Relaxed structures: amorphous SiO2/HfO2 with an oxide layer of 75% Dy and 25% Mo

Each slab has the added oxide between SiO2 below and HfO2 above. Learned potentials melted, quenched and relaxed it. DFT then relaxed only its middle, for up to 12 steps.

A slab (Dy6Hf24Mo2O111Si24), relaxed in r2SCAN:
167
Lattice="10.5 0 0 0 10.5 0 0 0 30" pbc="T T F"
O 6.931 1.698 5.42
O 6.355 4.455 5.65
O 7.755 9.486 5.644
O 8.863 3.273 5.769
O 6.727 7.056 5.919
O 9.401 7.14 6.007
Si 7.271 3.165 6.064
Si 6.895 0.259 6.222
O 5.298 10.439 6.224
O 0.881 2.665 6.257
O 4.234 6.1 6.334
Si 8.002 7.991 6.306
Si 5.842 5.8 6.465
O 1.516 6.285 6.473
O 3.029 1.208 6.842
Si 10.006 3.238 6.906
O 3.01 3.944 6.864
Si 10.464 6.344 7.013
Si 2.876 5.554 7.058
Si 2.219 2.569 7.176
Si 4.367 0.51 7.428
O 10.113 4.796 7.352
O 7.133 3.147 7.677
O 7.339 0.576 7.78
O 8.03 8.326 7.891
O 6.109 5.636 8.052
O 9.803 2.257 8.225
O 5.075 1.674 8.33
O 10.271 7.116 8.437
O 4.183 9.731 8.39
Si 6.678 1.872 8.547
O 2.779 5.827 8.658
O 1.797 2.549 8.756
Si 8.895 7.682 9.096
O 5.779 7.984 9.293
Si 0.376 2.306 9.439
Si 6.234 6.457 9.42
O 7.854 6.533 9.758
Si 4.745 9.108 9.754
O 6.924 2.204 10.114
Si 3.458 5.36 10.108
O 5.052 5.752 10.307
O 9.136 8.749 10.278
O 0.488 1.006 10.405
O 10.412 3.56 10.362
O 3.408 8.503 10.374
O 3.108 3.94 10.716
O 5.484 10.044 10.829
O 2.573 6.267 11.226
O 0.977 8.348 11.214
Si 2.479 7.859 11.473
Si 9.987 8.743 11.639
Si 6.923 2.468 11.727
Si 9.891 3.454 11.88
Si 0.591 0.829 12.027
O 8.437 2.92 12.085
O 6.07 3.693 12.348
Si 5.819 10.198 12.44
O 9.951 10.201 12.36
O 6.632 1.107 12.515
O 10.229 4.912 12.479
O 1.972 0.298 12.612
O 0.4 2.365 12.607
Dy 2.265 4.439 12.649
O 9.497 7.578 12.684
O 2.959 8.307 12.94
O 6.644 8.993 13.081
O 4.398 10.451 13.181
O 4.084 5.012 13.381
Si 10.229 6.264 13.421
Si 2.957 9.847 13.512
Si 5.535 4.462 13.7
O 1.272 6.37 13.805
O 6.365 5.765 14.285
Dy 7.477 7.558 14.457
O 2.335 3.325 14.628
O 9.189 6.118 14.609
O 5.623 3.467 15.016
O 2.427 9.64 15.017
O 5.081 0.378 15.688
Dy 2.249 7.2 15.815
O 10.202 2.427 15.958
O 3.718 5.293 16.142
Mo 2.577 3.933 16.239
O 1.103 4.938 16.322
Hf 5.694 1.975 16.433
O 7.633 1.404 16.607
O 7.962 4.083 16.552
Dy 6.025 5.332 16.622
O 7.537 7.092 16.656
O 3.491 2.345 16.756
Dy 9.55 5.803 16.756
O 0.428 7.565 16.841
O 3.924 8.102 16.842
Dy 3.423 10.303 16.852
Mo 8.913 2.577 17.056
O 5.468 3.624 17.972
O 5.174 1.015 18.333
O 9.758 3.938 18.291
O 2.258 3.826 18.425
O 9.539 1.447 18.508
O 5.723 6.362 18.6
O 2.313 6.581 18.588
O 5.828 8.964 18.624
O 2.266 9.121 18.569
O 9.198 9.071 18.585
O 2.228 1.26 18.69
O 9.272 6.526 18.775
Hf 3.959 2.578 18.947
Hf 4.062 7.841 18.896
Hf 0.506 7.943 18.897
Hf 7.526 7.868 18.878
Hf 0.667 2.61 19.131
Hf 9.135 0.007 20.127
O 7.553 4.101 20.07
Hf 2.307 5.324 20.139
Hf 5.812 10.487 20.105
Hf 5.866 5.111 20.195
Hf 9.235 5.111 20.207
Hf 2.259 10.396 20.221
O 4.064 4.099 20.288
O 4.027 9.336 20.344
O 7.515 9.266 20.402
O 0.472 9.394 20.36
O 0.58 4.084 20.469
O 7.476 1.237 20.562
O 4.034 1.381 20.628
O 0.6 6.641 20.572
O 3.995 6.604 20.609
O 7.475 6.602 20.586
O 0.506 1.368 20.666
O 2.268 0.207 22.274
O 5.77 0.207 22.273
O 9.266 0.201 22.271
O 2.262 5.456 22.271
O 5.768 5.458 22.269
O 9.271 5.451 22.269
O 2.268 2.732 22.462
O 5.768 2.733 22.46
O 9.267 2.727 22.465
O 2.268 7.982 22.463
O 5.767 7.984 22.46
O 9.269 7.978 22.462
Hf 0.518 1.613 22.754
Hf 4.017 1.616 22.755
Hf 7.516 1.614 22.756
Hf 0.517 6.862 22.755
Hf 4.016 6.868 22.752
Hf 7.517 6.865 22.75
Hf 2.267 4.2 23.853
Hf 5.768 4.201 23.851
Hf 9.268 4.199 23.854
Hf 2.268 9.449 23.855
Hf 5.769 9.45 23.854
Hf 9.268 9.447 23.854
O 0.515 0.239 24.226
O 4.018 0.241 24.225
O 7.518 0.241 24.23
O 0.515 5.489 24.23
O 4.016 5.492 24.221
O 7.517 5.492 24.221
O 0.519 3.048 24.28
O 4.018 3.051 24.28
O 7.515 3.051 24.28
O 0.518 8.298 24.282
O 4.019 8.299 24.281
O 7.517 8.299 24.277

A slab (Dy6Hf24Mo2O111Si24), relaxed in r2SCAN:
167
Lattice="10.5 0 0 0 10.5 0 0 0 30" pbc="T T F"
O 0.493 5.216 5.396
O 2.573 7.153 5.584
O 10.473 7.84 5.839
O 10.097 2.412 6
Si 1.056 6.641 6.021
O 5.292 7.533 6.104
O 3.752 9.564 6.136
O 7.954 8.522 6.249
Si 0.107 3.94 6.388
Si 3.743 7.962 6.436
O 7.368 5.939 6.464
O 5.491 1.182 6.602
Si 6.806 7.455 6.719
O 10.063 10.273 6.726
Si 9.496 8.738 6.791
O 2.925 1.389 6.875
Si 4.159 0.345 7.028
O 8.011 1.134 7.136
Si 9.605 1.288 7.108
O 1.523 3.655 7.092
O 6.892 3.44 7.256
O 9.396 4.462 7.326
Si 6.64 1.864 7.533
Si 7.82 4.749 7.489
O 1.114 6.364 7.614
Si 2.595 2.684 7.766
O 3.295 7.754 8
O 3.906 3.559 8.085
O 6.683 7.696 8.331
O 9.544 8.254 8.352
O 10.08 1.79 8.602
O 5.128 5.672 8.553
O 4.412 10.347 8.565
Si 2.109 6.927 8.746
O 7.615 5.301 9.008
O 6.284 1.548 9.099
O 2.072 2.208 9.202
Si 4.027 4.717 9.206
Si 6.416 6.373 9.216
O 2.724 5.629 9.507
O 1.28 7.927 9.709
Si 5.245 0.506 9.79
Si 0.567 2.128 9.795
Si 10.165 7.69 9.798
O 10.028 6.117 10.148
O 0.124 3.583 10.287
O 5.871 9.714 10.526
O 4.544 4.078 10.598
O 6.25 6.975 10.711
O 0.466 0.955 10.833
O 4.441 1.413 10.87
Si 10.186 4.849 11.171
O 9.558 8.401 11.156
Si 6.037 8.41 11.451
Si 4.362 2.852 11.635
O 8.796 4.583 11.92
O 0.986 5.025 12.205
O 2.857 2.904 12.33
O 4.745 8.216 12.414
O 7.275 8.734 12.419
Si 8.836 8.463 12.61
O 2.27 9.382 12.551
Dy 0.876 0.614 12.786
O 5.404 3.006 12.874
Si 1.618 3.799 13.079
Dy 7.596 3.618 13.311
O 9.472 9.858 13.288
O 0.484 2.703 13.405
O 4.746 0.313 13.521
Mo 3.765 9.375 13.489
O 8.935 7.226 13.669
O 8.236 1.696 14.062
O 2.4 0.633 14.444
Si 8.986 0.396 14.528
O 2.287 4.165 14.516
O 6.89 5.383 14.483
Dy 3.945 2.272 14.667
Si 8.333 6.131 14.768
O 9.348 4.873 14.946
O 3.711 8.552 15.04
O 10.451 0.739 15.174
O 8.071 9.933 15.42
Si 1.492 0.651 15.82
Dy 0.558 3.901 15.987
O 8.02 6.906 16.2
O 4.338 0.819 16.443
O 4.566 3.458 16.383
O 1.757 9.684 16.434
O 1.994 2.078 16.466
O 6.093 8.605 16.509
Dy 5.751 5.266 16.786
Mo 7.748 8.985 16.955
O 9.633 8.44 17.106
Dy 3.931 9.225 17.189
O 0.423 5.534 17.497
O 0.05 0.497 17.798
Hf 3.829 2.125 17.819
O 7.663 4.914 17.773
Hf 9.2 6.362 17.955
O 5.071 6.979 17.99
O 7.495 10.352 18.035
O 10.473 3.085 18.059
Hf 0.708 9.2 18.145
O 2.309 7.936 18.222
O 2.67 0.424 18.573
O 5.487 3.994 18.785
O 2.721 4.06 18.777
O 7.698 7.747 18.828
O 5.157 0.775 19.055
O 8.259 2.227 19.228
Hf 10.117 1.553 19.325
Hf 0.809 4.38 19.373
O 10.292 7.721 19.391
Hf 7.485 4.149 19.63
O 9.272 5.17 19.684
Hf 5.609 7.455 19.779
Hf 6.941 0.757 19.877
O 4.15 8.895 19.924
Hf 2.442 7.558 20.132
O 9.128 10.225 20.07
Hf 4.186 4.188 20.234
O 3.974 6.248 20.338
Hf 3.415 0.32 20.362
O 3.596 2.296 20.404
O 0.843 2.619 20.507
Hf 8.802 8.383 20.492
O 6.6 5.834 20.608
O 1.368 5.93 20.632
O 6.733 9.284 20.633
O 1.615 9.475 20.562
O 6.42 2.569 20.712
O 5.035 0.711 22.243
O 10.286 0.708 22.239
O 5.035 4.215 22.245
O 10.287 4.209 22.235
O 5.035 7.711 22.246
O 10.284 7.708 22.236
O 2.315 0.707 22.443
O 7.565 0.707 22.429
O 2.317 4.206 22.439
O 7.566 4.207 22.43
O 2.316 7.709 22.441
O 7.562 7.705 22.437
Hf 1.203 2.457 22.724
Hf 6.45 2.456 22.721
Hf 1.203 5.957 22.721
Hf 6.448 5.955 22.728
Hf 1.202 9.456 22.724
Hf 6.45 9.457 22.723
Hf 3.789 0.707 23.831
Hf 9.036 0.705 23.821
Hf 3.788 4.207 23.832
Hf 9.038 4.204 23.82
Hf 3.788 7.707 23.833
Hf 9.039 7.703 23.822
O 5.085 2.46 24.197
O 7.892 2.455 24.244
O 10.334 2.46 24.195
O 5.085 5.958 24.207
O 7.893 5.953 24.25
O 10.334 5.954 24.192
O 5.087 9.46 24.201
O 7.894 9.458 24.245
O 10.335 9.453 24.195
O 2.643 2.457 24.256
O 2.642 5.958 24.252
O 2.644 9.458 24.255

A slab (Dy6Hf24Mo2O111Si24), relaxed in r2SCAN:
167
Lattice="10.5 0 0 0 10.5 0 0 0 30" pbc="T T F"
O 1.396 0.926 5.417
O 4.021 1.155 5.459
O 2.792 8.955 5.464
O 6.609 2.054 5.613
O 0.823 3.657 5.723
Si 2.76 0.124 5.878
O 9.337 1.757 5.865
O 4.261 6.503 5.914
O 4.731 3.863 5.987
Si 0.438 2.083 6.107
Si 5.057 2.26 6.145
O 1.676 6.366 6.312
Si 2.963 7.455 6.295
O 9.622 5.495 6.524
Si 7.914 2.068 6.618
Si 0.707 5.04 6.661
Si 5.08 5.308 6.713
O 6.716 5.609 6.725
O 8.079 3.522 7.322
Si 8.201 5.135 7.294
O 2.84 0.066 7.497
O 0.707 1.94 7.689
O 7.493 1.018 7.808
O 5.08 1.998 7.758
O 3.342 8.028 7.772
O 5.368 9.921 8.072
O 1.086 4.467 8.173
O 4.499 5.243 8.242
Si 3.788 9.513 8.265
Si 6.01 0.874 8.487
O 8.447 5.785 8.751
Si 0.792 3.009 8.892
O 9.466 8.139 9.357
O 9.836 3.022 9.618
O 9.292 0.353 9.762
O 3.51 9.777 9.812
O 1.828 2.362 9.938
Si 4.426 5.381 9.895
Si 9.01 6.67 9.952
O 6.078 1.011 10.074
Si 9.882 9.419 10.248
O 0.973 9.508 10.299
O 4.416 6.941 10.354
Si 9.382 1.785 10.523
O 3.023 4.781 10.51
O 5.632 4.666 10.737
O 10.221 5.95 10.753
Si 2.421 9.694 10.971
O 7.934 7.066 11.128
O 8.069 2.133 11.364
Si 6.571 1.492 11.524
Si 1.641 1.919 11.488
O 5.491 8.888 11.635
O 0.035 1.54 11.689
O 2.441 0.574 11.828
Si 4.327 7.74 11.771
O 9.294 9.222 11.779
O 2.839 8.465 11.899
Si 2.699 4.591 12.112
O 5.537 2.499 12.164
Si 5.602 4.152 12.342
O 2.019 3.141 12.403
Si 10.429 5.622 12.37
Si 8.569 7.866 12.391
O 6.955 0.264 12.53
O 1.563 5.663 12.586
O 9.735 4.308 12.883
O 4.101 4.526 12.883
Si 6.119 9.427 13.021
O 9.672 6.935 13.136
O 4.486 7.049 13.181
O 6.799 4.52 13.295
O 7.427 8.406 13.436
Dy 9.248 0.758 13.549
O 5.118 9.674 14.194
O 9.8 9.599 14.642
O 0.213 2.029 14.688
Dy 8.491 4.092 14.679
O 7.882 1.816 14.781
Dy 3.834 8.011 15.021
O 2.903 2.782 15.193
O 0.333 4.617 15.525
Dy 8.378 8.224 15.693
Mo 1.293 2.961 15.824
O 7.892 5.934 15.826
O 2.698 9.737 15.836
O 5.619 7.731 16.325
O 2.648 6.656 16.446
Dy 0.594 9.972 16.436
Dy 3.826 0.985 16.52
O 6.063 10.174 16.616
Hf 7.632 1.442 16.737
O 10.265 7.819 16.784
O 5.733 2.206 16.925
O 8.76 3.11 16.879
O 1.432 1.56 16.983
Hf 0.734 6.054 17.013
O 8.721 10.218 16.985
O 4.962 4.956 17.14
O 1.829 4.112 17.429
Hf 6.652 6.023 17.352
O 7.607 7.813 17.811
Mo 5.739 8.956 17.892
Hf 3.559 6.04 18.185
O 9.937 5.253 18.385
O 3.583 1.914 18.546
O 4.262 9.822 18.465
Hf 5.365 3.25 18.608
O 7.002 4.557 18.72
O 5.092 7.254 18.675
O 0.266 10.026 18.676
O 7.626 1.911 18.905
Hf 8.898 3.603 18.922
O 1.653 6.433 18.863
Hf 9.017 9.043 18.905
O 6.98 9.707 19.073
O 0.04 2.427 19.349
Hf 2.049 3.315 19.343
O 3.853 4.415 19.377
O 9.621 7.632 20.056
Hf 3.707 0.583 20.316
O 5.421 2.085 20.324
Hf 0.09 5.935 20.317
Hf 0.458 0.658 20.351
Hf 6.943 0.739 20.46
O 8.956 10.358 20.618
O 2.14 1.862 20.679
O 9.137 4.544 20.741
O 1.607 4.587 20.774
O 2.061 9.914 20.76
O 5.379 10.05 20.895
O 0.197 0.652 22.464
O 3.707 0.652 22.466
O 7.197 0.652 22.467
O 0.202 5.903 22.464
O 3.705 5.901 22.465
O 7.199 5.902 22.465
O 0.202 3.372 22.653
O 3.704 3.371 22.655
O 7.206 3.372 22.657
O 0.197 8.623 22.667
O 3.701 8.622 22.664
O 7.196 8.621 22.666
Hf 1.953 4.486 22.942
Hf 5.454 4.489 22.942
Hf 8.953 4.487 22.943
Hf 1.949 9.734 22.948
Hf 5.449 9.739 22.953
Hf 8.946 9.735 22.951
Hf 0.2 1.899 24.047
Hf 3.701 1.9 24.049
Hf 7.201 1.901 24.051
Hf 0.198 7.146 24.053
Hf 3.7 7.147 24.053
Hf 7.196 7.146 24.055
O 1.949 0.6 24.42
O 5.45 0.604 24.43
O 8.947 0.601 24.423
O 1.949 5.847 24.42
O 5.45 5.849 24.424
O 8.95 5.849 24.422
O 1.95 3.042 24.467
O 5.452 3.046 24.468
O 8.954 3.044 24.473
O 1.949 8.29 24.476
O 5.446 8.293 24.482
O 8.945 8.29 24.478

A slab (Dy6Hf24Mo2O111Si24), relaxed in r2SCAN:
167
Lattice="10.5 0 0 0 10.5 0 0 0 30" pbc="T T F"
O 1.267 0.123 5.484
O 0.49 7.967 5.588
O 6.557 0.323 5.678
O 2.345 2.781 5.656
O 9.202 10.196 5.725
O 3.813 0.568 5.796
O 9.549 5.747 5.976
Si 2.338 1.19 6.113
O 1.743 5.409 6.141
O 5.148 8.707 6.085
Si 0.176 9.542 6.056
O 7.135 4.186 6.302
Si 5.132 10.328 6.341
O 4.388 4.452 6.369
Si 0.481 6.482 6.374
O 7.004 6.656 6.397
Si 2.765 4.144 6.511
Si 7.849 10.387 6.609
Si 8.097 5.47 6.677
Si 6.256 7.944 7.016
Si 5.749 4.013 7.192
O 7.51 8.94 7.28
O 1.971 1.234 7.697
O 5.652 2.505 7.746
O 0.181 9.492 7.67
O 7.8 0.941 7.871
O 0.517 6.892 7.948
O 5.297 0.058 7.967
O 2.685 3.723 8.081
O 8.501 5.274 8.253
O 5.387 7.601 8.347
Si 6.307 1.23 8.518
O 5.978 4.854 8.583
Si 0.326 8.301 8.738
Si 2.272 2.344 8.826
Si 7.423 4.79 9.312
O 9.385 7.97 9.541
O 3.421 1.791 9.841
O 1.063 2.848 9.803
O 7.922 3.376 9.848
O 1.472 8.637 9.803
Si 5.247 7.872 9.961
O 6.457 1.309 10.134
O 7.75 5.817 10.53
Si 8.261 7.422 10.542
O 6.842 8.168 10.464
O 4.612 6.53 10.632
O 4.559 9.133 10.614
Si 7.562 2.222 10.926
O 2.468 4.929 10.878
O 8.902 1.398 11.214
Si 1.426 3.699 11.182
Si 1.408 9.309 11.288
Si 3.205 1.432 11.434
O 10.398 9.846 11.438
O 2.365 0.05 11.515
Si 3.841 5.456 11.589
O 0.097 4.233 11.883
O 4.801 4.29 12.024
O 2.268 2.61 12.084
O 8.817 7.297 12.075
Si 9.403 0.284 12.258
O 4.553 1.256 12.286
O 7.22 3.012 12.285
Dy 8.685 4.806 12.44
O 1.624 8.159 12.388
Dy 5.498 9.642 12.533
O 8.079 9.843 12.56
O 3.313 6.192 13.017
Si 8.382 8.369 13.304
Si 2.736 7.691 13.46
O 10.065 0.877 13.602
Dy 5.386 2.996 13.61
O 3.96 8.692 13.616
O 6.938 7.949 13.848
O 9.666 8.531 14.193
O 5.882 0.509 14.342
O 8.043 5.175 14.426
O 9.496 3.153 14.789
O 5.422 5.211 14.803
O 2.089 7.264 14.914
O 1.622 2.103 14.967
O 6.87 2.793 15.177
Mo 0.047 1.663 15.271
Si 8.077 3.808 15.342
Hf 3.67 5.702 15.344
Dy 6.875 6.684 15.852
Dy 0.29 8.262 15.923
Mo 6.424 0.188 15.997
O 0.167 0.01 16.147
O 8.16 0.552 16.222
O 6.314 8.982 16.186
O 3.241 4.118 16.262
O 8.994 7.285 16.576
O 8.232 4.351 16.839
O 4.47 6.752 16.82
O 10.235 2.266 17.137
O 5.186 0.806 17.168
Hf 9.46 0.283 17.938
O 10.447 8.896 18.127
O 7.119 6.379 18.188
O 2.574 9.174 18.296
Hf 9.235 3.633 18.393
Dy 3.724 4.096 18.395
O 2.19 5.898 18.372
O 2.938 1.986 18.515
O 7.985 9.4 18.481
O 8.171 1.898 18.576
Hf 3.696 7.381 18.606
Hf 8.939 7.421 18.585
Hf 3.927 0.199 18.727
O 9.806 5.581 18.772
O 5.035 8.86 19.032
O 5.737 3.652 19.172
O 0.262 0.568 19.515
O 0.327 3.579 19.634
O 4.683 5.974 19.602
O 5.443 0.666 19.945
Hf 6.553 5.534 19.857
Hf 1.191 9.102 19.884
Hf 1.593 2.106 20.008
Hf 6.808 2.158 19.998
Hf 1.02 5.659 19.951
Hf 6.716 9.361 20.015
O 10.495 7.482 20.182
O 7.98 3.954 20.342
O 2.632 3.941 20.439
O 2.551 7.524 20.413
O 7.628 7.457 20.409
O 2.673 0.271 20.456
O 7.898 0.419 20.581
O 1.442 2.175 22.095
O 6.689 2.181 22.1
O 1.434 5.679 22.098
O 6.686 5.675 22.085
O 1.436 9.17 22.1
O 6.689 9.171 22.093
O 3.967 2.174 22.293
O 9.215 2.178 22.288
O 3.96 5.675 22.287
O 9.213 5.678 22.297
O 3.964 9.173 22.288
O 9.214 9.179 22.301
Hf 2.851 0.424 22.579
Hf 8.102 0.428 22.584
Hf 2.85 3.924 22.578
Hf 8.099 3.928 22.578
Hf 2.846 7.425 22.582
Hf 8.101 7.427 22.578
Hf 0.186 2.177 23.677
Hf 5.435 2.175 23.683
Hf 0.184 5.676 23.685
Hf 5.436 5.674 23.67
Hf 0.187 9.176 23.687
Hf 5.435 9.172 23.675
O 1.479 3.928 24.05
O 6.728 7.421 24.046
O 1.48 0.426 24.05
O 4.288 0.423 24.106
O 6.728 0.424 24.051
O 9.54 0.433 24.112
O 4.288 3.926 24.104
O 6.729 3.931 24.05
O 9.537 3.925 24.107
O 1.478 7.427 24.06
O 4.288 7.424 24.102
O 9.536 7.427 24.112

A slab (Dy6Hf24Mo2O111Si24), relaxed in r2SCAN:
167
Lattice="10.5 0 0 0 10.5 0 0 0 30" pbc="T T F"
O 7.506 3.908 5.282
O 5.923 6.235 5.472
O 10.264 2.8 5.56
Si 6.281 4.722 6.043
Si 8.931 3.667 6.069
O 4.933 3.802 6.115
O 3.517 6.931 6.101
O 5.306 8.948 6.114
O 1.143 0.468 6.19
O 2.437 2.69 6.196
Si 5.055 7.336 6.338
O 4.754 1.205 6.408
O 9.44 5.187 6.378
Si 0.943 2.064 6.475
O 1.452 8.335 6.596
Si 3.985 2.627 6.745
O 1.377 5.684 6.921
Si 2.263 7.018 7.104
Si 4.836 10.209 7.072
Si 1.723 9.815 7.175
O 8.547 2.899 7.451
O 6.855 5.044 7.533
O 3.308 9.922 7.5
Si 10.419 5.594 7.6
O 5.298 7.05 7.925
O 0.447 2.175 8.045
O 3.798 2.827 8.349
O 10.167 6.987 8.376
O 5.816 10.239 8.378
Si 6.586 6.3 8.517
Si 9.658 3 8.63
O 7.691 7.498 8.582
O 1.031 9.946 8.597
O 2.628 7.058 8.685
O 10.247 4.505 8.782
Si 9.067 7.541 9.414
O 9.506 9.019 9.846
Si 3.975 2.404 9.885
O 3.91 9.154 9.935
Si 5.28 10.05 9.924
O 6.185 5.831 9.996
Si 0.551 9.468 10.048
O 9.116 2.612 10.083
Si 2.983 7.836 10.069
O 4.862 1.112 10.334
O 2.507 2.101 10.505
O 4.51 3.742 10.581
O 1.512 8.292 10.576
O 8.907 6.691 10.781
O 6.317 9.43 10.936
Si 5.728 4.678 11.035
O 6.947 3.662 11.092
O 3.623 6.863 11.168
O 0.503 10.441 11.361
Si 8.435 3.182 11.456
Si 2.03 2.714 11.903
O 2.249 4.314 11.944
O 9.121 4.475 12.164
Si 9.417 6.069 12.204
O 0.511 2.449 12.317
O 5.308 5.39 12.427
O 0.515 6.222 12.399
O 8.221 1.997 12.482
O 8.658 9.91 12.634
Si 4.211 6.611 12.677
Dy 6.983 8.45 12.71
Si 10.249 10.041 12.724
Si 1.646 5.299 13.085
O 2.795 2.071 13.248
O 4.995 7.826 13.331
O 8.641 6.861 13.378
O 0.344 8.674 13.481
O 2.928 6.154 13.593
Dy 4.802 1.171 13.809
O 10.314 0.542 14.011
O 6.386 10.233 13.989
Hf 8.091 0.972 14.099
Hf 0.778 2.387 14.297
O 0.934 4.447 14.299
O 6.388 2.397 14.51
O 9.391 2.568 14.982
Mo 9.893 8.336 15.057
O 8.237 8.937 15.11
Dy 9.365 4.643 15.815
O 4.544 0.663 15.892
O 10.021 6.802 15.936
O 1.539 1.54 16.049
O 6.874 4.821 16.147
O 7.644 0.869 16.26
O 0.088 9.328 16.293
Dy 6.299 9.553 16.39
Hf 6.511 2.737 16.484
O 0.425 3.828 16.983
Hf 3.198 1.533 17.088
Dy 9.857 1.462 17.094
O 4.519 3.093 17.107
O 7.058 7.492 17.051
O 8.365 3.094 17.272
Si 7.073 5.923 17.344
O 4.403 8.532 17.315
O 8.614 5.581 17.914
Dy 9.621 7.644 18.404
O 3.105 0.16 18.543
O 3.003 5.127 18.647
O 6.143 5.415 18.634
O 5.836 10.324 18.586
O 9.599 10.392 18.591
O 6.379 2.709 18.763
Hf 1.096 4.27 18.758
O 2.521 2.625 18.894
O 0.749 6.334 18.939
Mo 4.282 9.03 18.972
Hf 4.556 3.862 19.139
O 10.107 2.693 19.274
Hf 8.195 3.629 19.258
O 2.761 8.227 19.618
O 8.174 7.553 19.909
O 5.301 7.893 19.879
Hf 9.594 0.825 20.329
Hf 6.289 1.009 20.269
Hf 2.591 6.268 20.283
Hf 2.843 1.124 20.369
Hf 6.685 6.518 20.413
O 7.99 2.158 20.546
O 4.559 2.34 20.471
O 4.461 5.227 20.726
O 1.047 0.249 20.757
O 1.322 4.77 20.797
O 7.85 4.892 20.757
O 4.423 10.3 20.757
O 7.894 10.262 20.83
O 2.764 6.245 22.44
O 6.262 6.249 22.44
O 9.768 6.246 22.444
O 2.765 0.998 22.456
O 6.266 1.002 22.456
O 9.767 0.997 22.458
O 2.765 3.716 22.641
O 6.267 3.72 22.643
O 9.769 3.716 22.639
O 2.765 8.971 22.648
O 9.765 8.97 22.647
O 6.267 8.974 22.651
Hf 1.018 4.832 22.922
Hf 4.515 4.832 22.922
Hf 8.019 4.832 22.92
Hf 1.016 10.085 22.939
Hf 4.516 10.084 22.939
Hf 8.017 10.086 22.941
Hf 2.766 2.248 24.039
Hf 6.267 2.25 24.038
Hf 9.768 2.25 24.038
Hf 2.764 7.491 24.029
Hf 6.265 7.492 24.029
Hf 9.765 7.494 24.031
O 1.019 0.951 24.415
O 4.517 0.95 24.414
O 8.017 0.952 24.415
O 1.019 6.196 24.399
O 4.514 6.195 24.398
O 8.014 6.197 24.393
O 1.016 3.394 24.457
O 4.515 3.393 24.455
O 8.019 3.395 24.453
O 1.014 8.638 24.461
O 4.514 8.636 24.459
O 8.016 8.638 24.462
